Relaxed point defects in Ba3AuO4 (Pmma)

Each is one defect in a periodic cell, named by the atoms that it adds and removes. Nearby atoms may have rearranged, and its site needn't be the most stable one. Unless it was free, the lattice is the bulk crystal's, which may come from another functional.

One O vacancy (Au8Ba24O31), relaxed in r2SCAN+rVV10:
63
Lattice="0 9.2338 -5.7773 0 18.4676 0 11.3101 0 0" pbc="T T T"
Ba 11.279 13.855 -5.768
Au 11.293 18.468 -5.755
Ba 11.279 23.081 -5.768
O 11.296 16.434 -5.748
O 11.296 20.501 -5.748
O 0.149 11.288 -5.566
O 0.149 25.647 -5.566
Au 0.187 9.234 -5.526
Ba 2.861 11.205 -5.473
O 2.854 13.882 -5.475
Ba 2.806 16.565 -5.473
Ba 2.806 20.37 -5.473
O 2.854 23.053 -5.475
Ba 2.861 25.73 -5.473
O 4.346 9.234 -4.276
O 4.359 18.468 -4.288
O 1.279 18.468 -4.247
Au 8.478 9.234 -3.52
Au 8.484 18.468 -3.512
O 8.469 7.183 -3.42
O 8.469 11.285 -3.42
O 8.46 16.406 -3.427
O 8.46 20.529 -3.427
Ba 8.483 13.86 -3.087
Ba 8.483 23.075 -3.087
Ba 5.666 7.327 -2.931
Ba 5.666 11.14 -2.931
Ba 5.671 16.572 -2.915
Ba 5.671 20.363 -2.915
O 5.649 4.625 -2.838
O 11.283 4.618 -2.765
Ba 11.251 7.279 -2.849
Ba 11.251 11.189 -2.849
O 5.649 13.842 -2.838
O 11.283 13.849 -2.765
Ba 0.009 16.61 -2.822
Ba 0.009 20.325 -2.822
Ba 2.824 4.611 -2.704
Ba 2.824 13.857 -2.704
O 2.715 7.2 -2.483
O 2.715 11.268 -2.483
Au 2.671 9.234 -2.429
O 2.849 16.417 -2.377
O 2.849 20.519 -2.377
Au 2.854 18.468 -2.269
O 6.897 9.234 -1.567
O 10.042 18.468 -1.605
O 10.012 9.234 -1.5
O 6.93 18.468 -1.524
Ba 8.56 1.856 -0.369
Ba 8.56 16.611 -0.369
O 8.492 4.609 -0.339
Ba 8.463 7.336 -0.335
Ba 8.463 11.131 -0.335
O 8.492 13.859 -0.339
O 5.62 7.2 -0.05
O 5.62 11.268 -0.05
O 5.672 2.035 -0.019
Ba 5.706 4.614 -0.042
Au 5.623 9.234 -0.044
Ba 5.706 13.854 -0.042
O 5.672 16.433 -0.019
Au 5.65 18.468 -0.013
